Relaxed structures: amorphous SiO2/HfO2 with an oxide layer of 75% Nb and 25% Ti

Each slab has the added oxide between SiO2 below and HfO2 above. Learned potentials melted, quenched and relaxed it. DFT then relaxed only its middle, for up to 12 steps.

A slab (Hf24Nb6O115Si24Ti2), relaxed in r2SCAN:
171
Lattice="10.5 0 0 0 10.5 0 0 0 30" pbc="T T F"
O 8.393 4.509 5.391
O 8.244 7.063 5.381
O 7.973 9.884 5.465
O 0.347 5.81 5.602
O 7.394 2.097 5.733
O 5.726 4.216 5.866
O 3.001 4.612 5.895
Si 9.213 5.822 5.917
O 9.852 1.128 6.069
Si 8.248 0.815 6.242
Si 7.237 3.66 6.17
Si 8.273 8.459 6.222
O 0.649 3.451 6.313
Si 1.443 4.853 6.405
O 4.195 2.248 6.502
Si 4.308 3.884 6.589
O 9.821 8.393 6.659
Si 0.405 1.994 6.949
O 1.873 1.411 7.2
O 9.158 5.789 7.544
O 1.326 9.439 7.469
Si 3.43 1.327 7.59
O 7.431 8.527 7.638
O 3.8 10.243 7.694
O 7.784 0.582 7.795
O 7.485 3.846 7.782
O 1.698 5.361 7.936
Si 0.031 8.687 8.062
O 4.382 4.26 8.193
O 10.147 2.132 8.345
O 3.086 7.684 8.256
Si 2.68 9.255 8.317
Si 8.338 4.94 8.64
Si 7.905 9.722 8.676
Si 1.965 6.646 8.875
O 0.535 7.417 8.932
O 9.495 9.501 9.006
O 3.798 1.893 9.062
Si 4.335 3.326 9.503
O 9.482 4.222 9.577
Si 9.717 2.64 9.814
O 7.54 5.707 9.823
O 2.285 9.684 9.844
O 5.831 3.157 10.017
O 7.027 9.766 9.996
O 8.278 1.979 10.19
O 2.424 6.344 10.373
O 3.277 3.916 10.541
Si 6.959 2.523 10.961
O 0.22 2.414 11.074
Si 2.774 5.167 11.39
Si 7.689 5.366 11.427
Si 2.16 10.098 11.399
Si 6.438 10.125 11.444
O 5.044 9.352 11.591
O 3.1 0.874 11.748
O 6.336 1.228 11.696
O 7.406 3.812 11.837
O 0.646 0.013 11.891
O 6.609 6.355 12.09
O 1.438 4.805 12.241
O 9.123 5.675 12.153
O 2.65 8.847 12.352
Si 0.358 1.528 12.464
O 3.884 5.587 12.489
O 7.382 9.576 12.642
Si 4.152 9.09 12.941
O 4.265 3.082 12.968
O 9.442 1.731 13.259
Nb 0.074 5.452 13.344
Ti 3.397 1.541 13.474
O 1.548 1.885 13.539
Si 4.214 4.516 13.684
Ti 6.143 6.632 13.792
O 4.833 7.879 13.777
O 4.183 10.392 13.891
O 0.494 7.105 13.968
O 5.639 4.916 14.368
O 7.601 7.436 14.452
Nb 7.574 9.405 14.505
Si 8.73 1.981 14.71
O 10.448 4.308 14.744
O 3.108 4.706 14.849
O 9.377 9.627 14.757
O 7.436 0.928 14.861
O 7.834 3.304 14.985
O 4.349 2.047 15.31
Hf 0.234 8.426 15.502
Hf 6.135 2.55 15.829
O 9.796 1.821 15.934
O 2.174 8.659 15.869
O 6.427 9.241 15.96
O 9.891 7.14 16.626
Hf 0.337 3.46 16.663
Nb 3.295 4.893 16.76
O 4.665 6.139 16.841
O 1.46 5.402 16.93
O 3.909 10.341 16.863
O 2.355 3.028 16.953
O 4.962 3.669 17.308
O 0.286 9.734 17.27
O 6.083 1.283 17.366
O 9.535 4.702 17.617
Nb 2.351 9.336 17.577
Hf 3.899 1.796 17.683
Hf 5.623 9.534 17.698
Nb 0.109 6.386 18.203
O 3.973 8.41 18.343
Hf 9.685 0.55 18.436
O 2.155 0.652 18.352
O 10.357 2.433 18.397
O 6.449 7.612 18.485
O 1.591 7.655 18.577
Hf 5.571 5.671 18.665
O 7.836 9.97 18.734
O 3.383 5.189 18.865
O 7.27 4.753 19.107
O 9.305 7.153 19.249
O 4.897 0.381 19.25
O 8.21 1.895 19.446
Hf 8.991 3.832 19.485
O 3.299 2.577 19.57
O 0.42 4.931 19.638
Hf 7.691 8.161 19.907
Nb 6.546 1.003 20.014
O 0.081 0.049 20.125
Hf 3.236 7.667 20.128
Hf 2.295 0.969 20.341
O 5.763 2.588 20.407
Hf 2.294 4.304 20.361
O 4.962 6.5 20.397
O 2.598 9.511 20.495
O 1.159 2.603 20.85
O 6.497 9.61 20.922
O 1.987 6.407 21.023
O 7.269 7.019 21.505
O 9.5 8.148 21.63
O 9.056 3.974 21.678
O 3.854 4.471 21.997
O 6.485 1.089 22.106
O 9.192 1.194 22.135
O 6.382 4.536 22.116
O 3.921 7.941 22.121
Hf 10.279 10.001 22.071
O 3.871 1.091 22.157
O 1.1 4.564 22.34
Hf 0.43 6.56 22.323
Hf 5.361 2.817 22.493
Hf 5.467 6.351 22.523
Hf 0.029 2.762 22.6
O 1.172 0.905 22.664
Hf 5.268 10.03 22.835
O 1.193 8.508 22.87
Hf 8.043 7.772 23.194
O 6.067 8.299 23.324
Hf 7.954 4.464 23.518
O 9.346 6.197 23.53
Hf 2.648 4.566 23.642
O 8.782 9.672 23.633
Hf 7.822 1.151 23.671
Hf 2.747 1.287 23.803
Hf 2.888 7.913 23.779
O 3.994 2.888 24.033
O 6.715 2.903 24.001
O 6.916 6.138 24.02
O 4.073 6.179 24.042
O 1.618 6.322 24.084
O 9.19 2.821 24.152
O 1.517 2.897 24.205
O 3.449 9.868 24.228
O 6.205 0.208 24.41

A slab (Hf24Nb6O115Si24Ti2), relaxed in r2SCAN:
171
Lattice="10.5 0 0 0 10.5 0 0 0 30" pbc="T T F"
O 4.413 2.258 5.49
O 3.94 5.146 5.54
O 2.058 3.404 5.679
O 4.41 7.723 5.794
O 1.858 6.798 5.949
O 5.436 10.142 5.881
O 2.868 0.084 5.95
Si 3.628 3.621 6.024
O 9.622 7.086 5.998
Si 4.308 0.776 6.238
O 0.536 1.276 6.187
O 7.02 7.79 6.155
Si 3.434 6.524 6.276
Si 5.616 8.594 6.445
O 0.703 9.109 6.368
O 10.113 3.799 6.519
Si 0.883 2.815 6.608
O 7.891 5.193 6.628
Si 0.564 7.515 6.626
Si 8.194 6.815 6.749
Si 1.424 10.497 6.687
O 8.135 2.381 7.34
Si 8.693 3.921 7.293
O 3.928 3.719 7.612
O 4.317 1.161 7.83
O 3.536 6.479 7.886
O 1.507 2.741 8.124
O 5.439 8.671 8.062
O 0.491 7.145 8.222
O 1.609 0.13 8.309
O 8.406 7.182 8.33
O 6.822 0.281 8.358
Si 7.302 1.797 8.624
Si 4.563 2.6 8.567
O 6.127 2.892 8.665
O 8.848 4.271 8.853
Si 1.221 1.483 9.111
Si 2.487 6.335 9.156
Si 6.03 9.64 9.212
Si 9.74 7.282 9.268
O 10.235 1.366 9.665
O 2.024 4.997 9.691
O 10.207 8.605 10.04
O 7.862 1.811 10.146
O 4.112 2.935 10.07
O 2.289 7.674 10.079
O 7.053 8.837 10.19
O 4.997 10.388 10.215
O 2.229 1.484 10.36
Si 8.957 4.694 10.425
O 9.76 6.099 10.351
Si 9.298 1.89 10.877
Si 1.07 8.358 10.933
O 9.662 3.45 11.192
O 7.625 5.029 11.274
O 1.495 9.781 11.437
Si 4.512 3.166 11.609
Si 2.243 0.641 11.709
Si 5.158 0.348 11.782
O 5.166 4.619 11.831
Si 6.955 8.507 11.784
O 6.141 7.117 11.914
O 5.542 1.915 11.974
O 9.362 0.982 12.206
Si 6.423 5.545 12.237
O 0.574 7.596 12.265
O 3.655 0.256 12.39
O 8.431 8.329 12.411
O 6.183 9.788 12.462
O 3.236 3.078 12.61
O 1.3 1.417 12.77
Si 9.786 7.929 13.204
Ti 10.197 0.678 13.837
O 6.641 5.45 13.849
O 9.575 6.542 14.006
Nb 2.043 2.757 14.117
O 10.187 9.28 14.12
O 0.966 4.212 14.197
O 4.825 7.667 14.7
O 8.783 1.361 14.801
O 0.907 1.522 15.032
O 3.529 2.752 15.357
Nb 0.213 5.719 15.379
O 2.177 8.823 15.375
Nb 6.019 5.914 15.645
O 1.938 6.255 15.627
Nb 3.489 7.544 15.862
O 4.26 5.678 16.17
Ti 0.534 8.884 16.247
O 7.193 9.797 16.235
O 10.143 7.402 16.302
Nb 8.056 0.853 16.442
O 6.312 1.72 16.36
Nb 4.429 1.768 16.698
O 6.613 4.538 16.704
O 10.076 4.68 16.708
O 9.88 10.249 16.73
O 3.236 0.407 16.771
O 6.561 7.255 16.824
O 4.186 8.387 17.496
Hf 6.286 8.963 17.875
O 1.202 8.717 18.09
O 4.253 2.85 18.195
O 8.44 0.957 18.363
O 5.044 0.246 18.497
O 1.331 3.367 18.547
O 8.398 3.496 18.593
O 1.426 5.878 18.605
O 8.411 6.012 18.649
O 8.241 8.835 18.632
Hf 2.983 9.921 18.641
Hf 6.799 4.742 18.728
O 1.285 0.589 18.752
Hf 10.12 4.6 18.837
O 4.791 5.515 18.787
Hf 9.976 9.962 18.858
Hf 2.992 4.478 18.993
O 6.187 8.247 19.75
O 3.11 8.296 19.949
O 6.368 3.157 19.96
Hf 1.298 7.236 20.044
Hf 4.923 1.709 20.082
Hf 1.304 2.043 20.12
Hf 8.252 2.07 20.095
Hf 8.296 7.36 20.07
Hf 4.727 6.979 20.168
O 10.143 8.415 20.214
O 3.111 3.103 20.419
O 10.082 3.156 20.354
O 3.168 0.528 20.451
O 9.922 0.64 20.539
O 10.121 5.898 20.534
O 6.633 0.724 20.625
O 2.975 5.813 20.614
O 6.635 5.905 20.572
O 1.318 1.777 22.215
O 4.82 1.774 22.213
O 8.32 1.774 22.213
O 1.319 7.027 22.223
O 4.818 7.025 22.218
O 8.324 7.024 22.221
O 1.321 4.501 22.415
O 4.82 4.5 22.414
O 8.323 4.499 22.413
O 1.321 9.749 22.412
O 4.822 9.749 22.41
O 8.325 9.748 22.413
Hf 3.071 0.364 22.698
Hf 6.574 0.362 22.697
Hf 10.072 0.364 22.7
Hf 3.071 5.615 22.706
Hf 6.572 5.613 22.704
Hf 10.071 5.615 22.707
Hf 1.32 3.027 23.801
Hf 4.821 3.025 23.799
Hf 8.321 3.025 23.799
Hf 1.321 8.28 23.805
Hf 4.822 8.278 23.802
Hf 8.323 8.277 23.803
O 3.073 1.733 24.169
O 6.571 1.733 24.167
O 10.068 1.732 24.172
O 3.07 4.173 24.229
O 6.571 4.173 24.227
O 10.071 4.173 24.229
O 3.077 6.984 24.177
O 6.569 6.985 24.172
O 10.069 6.982 24.181
O 3.071 9.426 24.225
O 6.573 9.426 24.224
O 10.074 9.424 24.228

A slab (Hf24Nb6O115Si24Ti2), relaxed in r2SCAN:
171
Lattice="10.5 0 0 0 10.5 0 0 0 30" pbc="T T F"
O 0.461 9.756 5.373
O 0.655 1.933 5.478
O 9.621 7.134 5.568
O 3.019 0.403 5.805
O 9.746 4.379 5.872
Si 1.363 0.512 5.982
Si 9.87 8.713 6.066
O 8.379 9.39 6.056
Si 10.28 2.947 6.463
Si 9.252 5.818 6.516
O 5.738 10.232 6.485
O 7.651 5.815 6.921
O 3.642 8.702 6.923
Si 4.124 10.233 6.863
O 8.962 2.128 7.001
O 4.944 6.432 6.999
Si 7.14 9.61 7.113
O 2.16 6.698 7.462
O 0.056 8.493 7.519
O 1.25 0.537 7.598
Si 3.674 7.267 7.634
Si 6.43 6.566 7.714
O 0.745 3.134 7.778
O 6.796 8.162 7.777
O 10.139 5.967 7.872
Si 0.728 7.141 8.114
O 7.773 0.113 8.227
O 4.055 0.388 8.356
Si 8.644 1.46 8.453
Si 0.999 1.764 8.635
O 6.143 5.999 9.235
O 3.961 7.389 9.229
O 10.061 1.298 9.266
O 7.892 2.562 9.394
O 0.898 7.428 9.642
O 2.186 1.731 9.706
Si 3.525 0.8 9.864
Si 5.25 7.019 10.15
O 4.665 1.767 10.444
O 6.067 8.36 10.566
Si 7.842 3.062 10.941
O 3.231 10.167 11.043
O 6.345 3.633 11.131
Si 1.012 7.129 11.189
O 8.733 4.35 11.399
O 2.199 6.06 11.389
Si 4.99 2.892 11.544
O 4.805 6.298 11.503
O 3.764 3.94 11.666
O 10.195 6.452 11.749
O 8.155 9.588 11.723
Si 7.077 8.364 11.84
O 1.236 8.609 11.796
O 8.217 1.784 11.881
O 7.694 6.863 11.851
Si 3.537 5.483 12.059
Si 8.825 5.763 12.2
Si 2.479 9.481 12.335
Si 8.452 0.394 12.674
O 5.366 2.192 12.946
O 3.309 8.392 13.249
O 6.234 8.61 13.191
O 9.953 0.325 13.256
O 1.957 0.051 13.443
O 3.403 5.8 13.651
O 8.878 5.59 13.832
O 7.5 0.288 13.975
O 3.264 2.989 14.095
O 1.091 7.147 14.099
Si 2.747 7.188 14.188
Si 0.615 0.2 14.359
Si 6.411 9.644 14.433
O 0.792 4.477 14.5
O 5.079 0.057 14.617
Nb 4.829 1.955 14.745
Nb 10.325 6.12 15.021
O 0.761 1.55 15.263
Nb 1.899 3.21 15.322
O 0.378 9.568 15.53
O 6.865 8.849 15.721
O 2.946 7.246 15.773
O 5.731 3.115 15.9
O 3.403 1.48 15.957
O 9.086 7.426 16.103
O 2.702 4.113 16.706
O 0.409 5.821 16.717
O 5.388 7.054 16.716
O 9.041 0.745 16.842
O 0.264 3.337 16.918
Hf 7.264 7.415 17.162
Nb 9.873 9.093 17.159
O 5.697 0.453 17.281
Ti 0.183 1.612 17.402
O 3.497 9.254 17.402
Nb 3.745 7.315 17.485
Nb 3.743 0.604 17.658
Ti 7.392 0.606 17.84
O 1.942 1.3 17.823
Hf 5.744 3.862 17.845
O 8.125 9.174 17.875
O 7.273 5.37 18.02
Hf 1.261 4.67 18.131
O 7.278 2.421 18.362
O 4.556 5.431 18.392
O 2.317 6.347 18.44
O 4.368 2.429 18.496
O 10.477 7.872 18.451
O 0.1 10.35 18.471
O 0.054 2.376 19.242
O 6.951 7.572 19.268
O 4.001 7.803 19.472
O 3.631 0.296 19.658
O 7.316 0.281 19.689
O 0.164 5.244 19.78
O 5.96 3.942 19.98
O 2.628 4.013 20.004
Hf 7.17 5.644 20.087
Hf 3.646 5.803 20.173
Hf 0.214 0.284 20.395
Hf 3.621 2.249 20.4
Hf 0.184 7.507 20.428
Hf 7.187 2.288 20.45
O 8.415 4.031 20.64
O 1.5 9.227 20.647
Hf 7.344 8.916 20.682
O 9.39 9.276 20.732
Hf 10.296 3.542 20.773
Hf 3.631 9.137 20.826
O 8.772 6.754 21.049
O 1.81 1.494 21.127
O 9.107 1.567 21.145
O 5.445 6.25 21.111
O 2.002 6.671 21.12
O 5.402 1.663 21.155
O 5.521 9.393 21.227
O 0.174 2.741 22.722
O 3.671 2.742 22.719
O 7.172 2.743 22.72
O 0.176 7.994 22.715
O 3.674 7.992 22.717
O 7.176 7.994 22.716
O 0.173 0.214 22.916
O 3.673 0.215 22.912
O 7.175 0.217 22.914
O 0.17 5.466 22.916
O 3.674 5.466 22.915
O 7.171 5.465 22.914
Hf 1.923 1.329 23.203
Hf 5.424 1.33 23.201
Hf 8.925 1.331 23.205
Hf 1.922 6.579 23.2
Hf 5.423 6.581 23.201
Hf 8.921 6.579 23.202
Hf 0.172 3.993 24.306
Hf 3.672 3.993 24.304
Hf 7.17 3.993 24.304
Hf 0.173 9.241 24.303
Hf 3.673 9.243 24.302
Hf 7.174 9.244 24.302
O 1.923 2.698 24.676
O 5.422 2.697 24.674
O 8.924 2.699 24.677
O 1.922 5.139 24.727
O 5.422 5.139 24.729
O 8.919 5.139 24.73
O 1.922 7.948 24.671
O 5.425 7.949 24.672
O 8.923 7.948 24.673
O 1.924 10.389 24.729
O 5.422 10.389 24.726
O 8.922 10.39 24.731

A slab (Hf24Nb6O115Si24Ti2), relaxed in r2SCAN:
171
Lattice="10.5 0 0 0 10.5 0 0 0 30" pbc="T T F"
O 3.448 8.718 5.417
O 6.03 9.548 5.547
O 0.634 7.739 5.572
O 8.596 8.468 5.906
O 4.009 0.845 6.014
Si 2.166 7.961 6.143
Si 4.506 9.771 6.128
O 7.993 0.663 6.179
O 9.42 3.087 6.297
Si 7.485 9.611 6.32
O 9.349 5.873 6.389
O 2.666 6.396 6.369
O 3.148 3.468 6.481
Si 9.773 7.464 6.462
O 10.472 0.589 6.563
Si 9.185 1.55 6.857
Si 3.411 1.947 7.076
Si 9.834 4.478 7.102
Si 2.521 4.906 7.077
O 0.948 4.583 7.251
O 1.863 9.152 7.258
Si 1.078 0.036 7.619
O 2.069 1.305 7.734
O 4.611 9.432 7.726
O 7.209 9.273 7.883
O 10.144 7.732 8.038
O 4.399 2.02 8.374
O 3.348 5.159 8.435
O 8.902 1.745 8.457
O 9.188 4.302 8.591
Si 5.838 8.989 8.681
O 0.243 10.16 8.959
O 5.655 7.423 9.069
Si 0.167 8.54 9.363
Si 9.269 2.929 9.536
O 1.682 8.146 9.841
Si 4.02 2.24 9.948
Si 3.358 5.053 10.05
O 6.053 9.831 10.011
O 0.042 2.197 10.238
O 2.525 1.769 10.309
O 4.258 3.761 10.351
O 6.747 5.59 10.369
Si 5.668 6.764 10.553
O 4.14 6.288 10.73
O 9.759 8.188 10.66
O 8.395 3.509 10.777
O 4.988 1.444 10.933
Si 1.161 1.335 11.044
O 2.073 5.063 11.027
O 3.71 9.511 10.997
Si 5.064 10.372 11.149
Si 2.236 8.879 11.203
Si 7.764 4.873 11.403
O 1.267 10.204 11.369
O 8.81 6.053 11.857
O 5.819 7.601 11.939
Si 9.195 7.63 12.085
O 2.283 7.711 12.348
O 8.015 8.671 12.453
O 0.993 1.855 12.563
O 6.866 4.365 12.63
O 5.785 10.174 12.563
Nb 2.553 5.814 12.818
Si 6.481 8.738 12.908
O 4.221 5.01 13.291
O 1.139 4.848 13.445
O 10.117 7.763 13.43
O 3.33 1.1 13.637
Si 1.721 1.307 13.891
Ti 5.845 4.496 14.089
O 6.092 2.558 14.208
O 6.93 5.954 14.545
O 6.243 8.767 14.485
O 1.183 10.403 14.534
Ti 10.486 4.152 14.848
O 2.685 6.357 14.842
Nb 4.762 1.512 14.88
O 1.419 2.583 14.88
O 9.614 5.733 14.876
Si 9.864 7.349 14.998
O 9.253 2.845 15.309
O 4.013 2.96 15.59
O 8.257 0.428 15.828
O 8.506 7.887 15.759
O 0.628 7.748 15.959
Hf 7.003 9.456 16.167
O 5.503 0.479 16.331
O 5.884 4.733 16.317
O 2.842 0.801 16.382
Si 9.167 1.624 16.375
Nb 7.239 6.112 16.398
O 2.966 8.505 16.448
Nb 1.686 9.898 16.358
O 0.684 4.452 16.509
Nb 2.383 6.655 16.589
O 0.131 0.924 16.75
Hf 2.224 2.947 16.709
O 6.198 7.68 16.907
O 3.117 4.752 16.982
O 8.671 5.292 17.285
O 8.825 2.095 17.935
Hf 4.833 4.438 18.114
O 3.857 6.662 18.13
O 3.686 2.567 18.189
O 1.292 6.3 18.287
O 6.626 9.781 18.333
O 1.456 9.953 18.324
O 1.064 2.845 18.508
O 6.147 2.793 18.465
Hf 10.345 4.898 18.506
Hf 5.082 0.962 18.633
O 6.393 5.96 18.617
O 4.13 9.641 18.566
Hf 5.29 8 18.798
O 9.358 9.605 18.816
Hf 10.385 0.805 18.876
O 9.294 6.587 19.441
Hf 7.658 2.667 19.84
O 8.918 4.24 19.837
O 3.722 4.544 19.866
Hf 2.527 2.807 19.982
Hf 2.542 6.352 19.969
Hf 2.642 9.654 20.006
Hf 7.854 9.848 19.972
O 3.718 1.058 20.143
Nb 7.725 5.95 20.054
O 6.397 0.919 20.317
O 8.932 1.114 20.307
O 3.934 7.892 20.342
O 6.799 7.92 20.329
O 1.224 0.956 20.444
O 1.189 4.613 20.384
O 6.574 4.375 20.543
O 1.387 8.02 20.469
O 2.415 2.727 22.093
O 7.664 2.717 22.094
O 2.417 6.215 22.088
O 7.666 6.219 22.091
O 2.417 9.718 22.092
O 7.667 9.713 22.093
O 5.139 2.716 22.287
O 10.387 2.721 22.284
O 5.141 6.216 22.284
O 10.39 6.219 22.281
O 5.141 9.716 22.284
O 10.393 9.722 22.287
Hf 1.005 0.972 22.577
Hf 6.256 0.966 22.578
Hf 1.008 4.47 22.574
Hf 6.256 4.468 22.577
Hf 1.008 7.968 22.572
Hf 6.259 7.966 22.577
Hf 3.671 2.718 23.675
Hf 8.921 2.719 23.677
Hf 3.672 6.216 23.673
Hf 8.924 6.217 23.674
Hf 3.672 9.715 23.675
Hf 8.922 9.716 23.676
O 2.378 0.974 24.046
O 7.628 0.967 24.047
O 2.38 4.474 24.05
O 7.631 4.471 24.047
O 2.381 7.967 24.044
O 4.819 0.965 24.1
O 10.069 0.97 24.102
O 4.821 4.467 24.101
O 10.072 4.469 24.1
O 4.821 7.966 24.101
O 7.631 7.968 24.051
O 10.072 7.967 24.097

A slab (Hf24Nb6O115Si24Ti2), relaxed in r2SCAN:
171
Lattice="10.5 0 0 0 10.5 0 0 0 29" pbc="T T F"
O 0.962 0.732 5.206
O 6.463 9.793 5.152
O 8.982 10.395 5.213
O 3.79 0.089 5.434
O 8.366 7.775 5.39
O 9.45 2.54 5.454
O 7.145 3.904 5.533
Si 7.912 9.303 5.731
Si 9.97 1.032 5.814
O 9.337 5.275 5.763
O 4.889 5.607 5.836
O 4.597 8.189 5.881
Si 5.062 9.721 5.99
Si 2.286 0.317 6.07
O 4.737 3.018 6.076
Si 8.681 3.822 6.101
Si 5.747 4.28 6.268
Si 9.066 6.73 6.445
Si 4.341 6.861 6.741
O 0.046 7.358 6.775
O 1.889 9.407 6.782
O 2.49 1.681 6.943
O 2.732 6.909 7.087
Si 3.699 2.698 7.266
Si 1.471 7.931 7.339
O 9.979 0.842 7.429
O 7.829 9.237 7.365
O 5.452 10.163 7.529
O 8.748 3.639 7.721
O 8.011 6.479 7.705
O 3.157 4.156 7.806
O 6.177 4.528 7.819
O 5.326 6.929 8.051
O 0.675 4.201 8.445
Si 6.609 5.971 8.425
Si 6.807 9.943 8.42
O 4.516 2.015 8.485
O 1.467 8.146 8.898
O 7.743 0.64 8.998
Si 9.395 0.738 8.95
Si 9.746 3.663 9.005
Si 2.161 4.45 9.061
O 9.792 2.161 9.625
O 6.373 8.904 9.577
O 10.067 9.97 9.727
O 2.308 5.882 9.854
O 6.731 5.805 9.991
Si 3.932 2.31 10.068
O 2.591 3.242 10.054
Si 2.294 7.511 10.13
O 9.336 4.672 10.198
O 9.643 7.31 10.194
O 3.82 8.041 10.264
Si 5.292 8.572 10.737
Si 10.3 8.704 10.739
O 5.049 3.114 10.933
O 3.478 1.088 11.04
Si 9.537 5.974 11.138
O 1.314 8.234 11.223
Si 6.703 6.148 11.557
O 5.233 9.909 11.59
O 5.926 7.521 11.773
O 8.214 6.193 12.067
O 9.47 9.134 12.087
O 0.196 5.904 12.245
Si 4.028 0.192 12.299
Si 5.442 3.55 12.432
O 5.917 5.066 12.415
O 2.86 9.691 12.786
O 6.657 2.558 12.906
O 4.738 0.893 13.572
O 4.316 3.576 13.627
O 10.446 0.695 13.651
Nb 9.42 9.674 13.902
O 0.738 8.357 13.99
Si 2.24 9.054 14.149
O 7.662 0.061 14.201
O 9.237 4.567 14.187
Hf 10.371 6.282 14.173
Nb 6.432 1.479 14.427
O 8.681 7.79 14.514
O 3.198 7.891 14.76
O 1.636 5.671 14.862
O 2.088 2.695 15.154
O 2.242 10.241 15.227
Hf 0.821 1.095 15.416
O 7.404 2.707 15.427
Nb 3.685 3.468 15.431
Ti 8.44 4.291 15.706
O 7.148 5.694 15.715
O 5.779 8.69 15.801
O 10.059 9.849 15.779
O 4.947 2.111 15.854
Ti 2.735 6.607 15.925
Nb 7.265 7.623 15.863
O 4.121 5.329 16.032
O 9.989 2.419 16.228
O 9.772 5.812 16.262
O 8.184 8.607 17.18
O 1.472 6.761 17.341
O 3.45 3.435 17.547
O 6.233 0.39 17.629
O 0.942 0.696 17.553
O 6.36 7.167 17.704
O 3.83 7.424 17.65
O 3.746 0.284 17.779
O 6.028 3.858 17.814
O 8.831 3.999 17.756
Hf 5.089 9.159 17.843
Hf 10.04 9.398 17.779
O 0.847 3.907 17.877
O 8.975 0.623 17.955
Hf 5.015 2.022 18.038
Hf 5.102 5.626 18.036
Nb 10.192 2.25 18.121
Nb 10.286 5.595 18.1
O 9.76 7.399 18.421
O 1.241 9.092 18.985
Hf 2.364 0.332 19.201
Hf 2.384 7.381 19.165
Hf 7.789 7.454 19.234
Hf 7.499 0.336 19.279
Hf 2.345 3.824 19.261
Hf 7.483 3.907 19.316
O 6.411 9.066 19.399
O 1.175 2.097 19.512
O 6.449 2.089 19.54
O 3.754 5.534 19.563
O 1.227 5.668 19.56
O 6.493 5.685 19.571
O 3.729 2.121 19.708
O 9.013 2.345 19.71
O 8.987 5.531 19.689
O 3.703 9.083 19.68
O 8.936 9.27 19.723
O 2.587 0.391 21.371
O 7.84 0.397 21.357
O 2.587 3.88 21.378
O 7.84 3.893 21.357
O 2.59 7.379 21.37
O 7.842 7.39 21.354
O 5.11 0.393 21.554
O 10.364 0.393 21.566
O 5.112 3.891 21.56
O 10.365 3.891 21.569
O 5.113 7.389 21.551
O 10.368 7.393 21.561
Hf 9.249 2.143 21.849
Hf 9.25 5.643 21.845
Hf 3.997 9.139 21.848
Hf 9.252 9.143 21.846
Hf 3.992 2.141 21.856
Hf 3.995 5.639 21.855
Hf 6.58 0.393 22.939
Hf 6.584 3.893 22.942
Hf 6.583 7.392 22.937
Hf 1.332 0.389 22.957
Hf 1.33 3.888 22.962
Hf 1.332 7.388 22.955
O 2.623 2.133 23.335
O 7.871 2.146 23.314
O 2.622 5.637 23.33
O 7.872 5.646 23.309
O 2.624 9.134 23.319
O 7.871 9.143 23.307
O 0.18 2.14 23.386
O 5.432 2.142 23.376
O 0.179 5.643 23.382
O 5.432 5.646 23.376
O 0.181 9.14 23.383
O 5.432 9.143 23.369
